Relaxed crystal structures

BaMgPb (P4/nmm), relaxed in r2SCAN+rVV10:
{"group": "P4/nmm", "origin": 2, "cell": {"a": 4.959, "c": 8.178}, "sites": [["Ba", "2c", 0.25, 0.25, 0.3309], ["Mg", "2a", 0.75, 0.25, 0], ["Pb", "2c", 0.25, 0.25, 0.7839]]}
